Relaxed structures: Fm-3m Rh2P(110) on R-3m Ba3V2O8(01-12)

2 cells of Rh2P(110) on 1 of Ba3V2O8(01-12), with [001] along [2-1-10]; the film is strained by +4.6% and +0.8% in the plane and −1.7% along its normal. The learned potential PET-MAD placed the film on the substrate, for up to three pairs of terminations. DFT then relaxed up to 6 Å on each side of the interface, with the rest of the substrate held and the rest of the film rigid, and the same atoms of each slab alone.

The interface (12 Ba, 32 O, 12 P, 24 Rh and 8 V atoms), relaxed in r2SCAN+rVV10:
88
Lattice="5.7508 0 0 0 7.8337 0 0 0 43.2" pbc="T T F"
O 5.738 6.183 6.954
Ba 2.868 5.485 7.523
O 5.718 1.034 7.763
V 5.741 7.279 8.245
O 1.462 3.849 9.054
O 4.288 3.852 9.059
O 1.448 7.022 9.192
O 4.303 7.007 9.214
Ba 2.883 1.533 9.284
V 0 3.64 9.931
O 0.001 2.114 10.69
Ba 2.877 5.387 11.039
O 0 4.824 11.178
O 2.874 0.279 11.61
Ba 0.001 7.557 11.768
O 2.877 3.012 12.107
V 2.875 1.482 12.833
O 1.476 5.928 13.527
O 4.274 5.928 13.527
Ba 0 3.612 13.669
O 1.476 1.297 13.812
O 4.274 1.297 13.812
V 2.875 5.742 14.506
O 2.875 4.199 15.228
Ba 0 7.494 15.519
O 2.875 6.955 15.722
O 0 2.38 16.128
Ba 2.875 1.841 16.331
O 0 5.136 16.622
V 0 3.593 17.344
O 1.399 0.205 18.038
O 4.352 0.205 18.038
Ba 2.875 5.723 18.18
O 1.399 3.407 18.323
O 4.352 3.407 18.323
V 0 0.019 19.017
O 0.003 6.305 19.707
Ba 2.864 1.761 20.095
O 0.021 1.209 20.257
O 2.835 4.483 20.628
Ba 5.741 3.952 20.783
O 2.951 7.23 21.141
V 2.867 5.688 21.856
O 4.265 2.271 22.534
O 1.404 5.537 22.73
O 4.311 5.456 22.731
Ba 5.633 7.767 22.656
O 1.5 2.102 22.836
V 3.005 2.048 23.693
Ba 0.039 3.926 24.264
O 3.317 0.561 24.476
O 3.096 3.352 24.791
Rh 2.89 7.83 26.589
Rh 3.193 4.235 26.721
Rh 5.733 7.765 26.759
P 1.272 1.748 26.918
P 1.498 5.969 26.87
Rh 0.471 3.917 27.098
P 4.195 0.054 28.593
Rh 2.75 2.062 28.599
P 4.327 4.018 28.636
Rh 5.565 1.944 28.721
Rh 2.833 5.995 28.709
Rh 5.677 5.968 28.735
Rh 2.854 0.108 30.568
Rh 5.726 0.064 30.607
P 1.402 2.023 30.587
Rh 2.872 3.986 30.558
Rh 5.737 3.968 30.57
P 1.411 5.963 30.6
P 4.289 0.077 32.474
Rh 2.849 2.032 32.491
Rh 5.728 2.033 32.491
P 4.289 3.994 32.474
Rh 2.849 5.949 32.491
Rh 5.728 5.949 32.491
Rh 2.835 0.073 34.362
Rh 5.737 0.073 34.362
P 1.414 2.034 34.44
Rh 2.835 3.99 34.362
Rh 5.737 3.99 34.362
P 1.414 5.95 34.44
P 4.288 0.074 36.191
Rh 2.893 2.03 36.245
Rh 5.688 2.032 36.244
P 4.288 3.991 36.191
Rh 2.893 5.947 36.245
Rh 5.688 5.949 36.244

The strained slab of Fm-3m Rh2P(110) alone (12 P and 24 Rh atoms), relaxed in r2SCAN+rVV10:
36
Lattice="5.7508 0 0 0 7.8337 0 0 0 23.04" pbc="T T F"
Rh 0.013 0.068 6.806
Rh 2.815 0.069 6.806
P 1.413 2.027 6.84
Rh 0.013 3.985 6.806
Rh 2.815 3.985 6.806
P 1.413 5.944 6.84
P 4.289 0.069 8.612
P 4.289 3.986 8.612
Rh 2.861 2.027 8.684
Rh 5.716 2.027 8.684
Rh 2.861 5.944 8.684
Rh 5.716 5.944 8.684
Rh 2.856 0.069 10.563
Rh 5.72 0.069 10.563
P 1.413 2.028 10.573
Rh 2.856 3.986 10.563
Rh 5.72 3.986 10.563
P 1.413 5.945 10.573
P 4.288 0.073 12.456
Rh 2.849 2.028 12.473
Rh 5.728 2.028 12.473
P 4.288 3.989 12.456
Rh 2.849 5.945 12.473
Rh 5.728 5.945 12.473
Rh 2.835 0.068 14.344
Rh 5.737 0.068 14.344
Rh 2.835 3.985 14.344
Rh 5.737 3.985 14.344
P 1.414 2.029 14.422
P 1.414 5.946 14.422
P 4.288 0.07 16.173
Rh 2.893 2.026 16.227
Rh 5.688 2.027 16.226
P 4.288 3.986 16.173
Rh 2.893 5.943 16.227
Rh 5.688 5.944 16.226
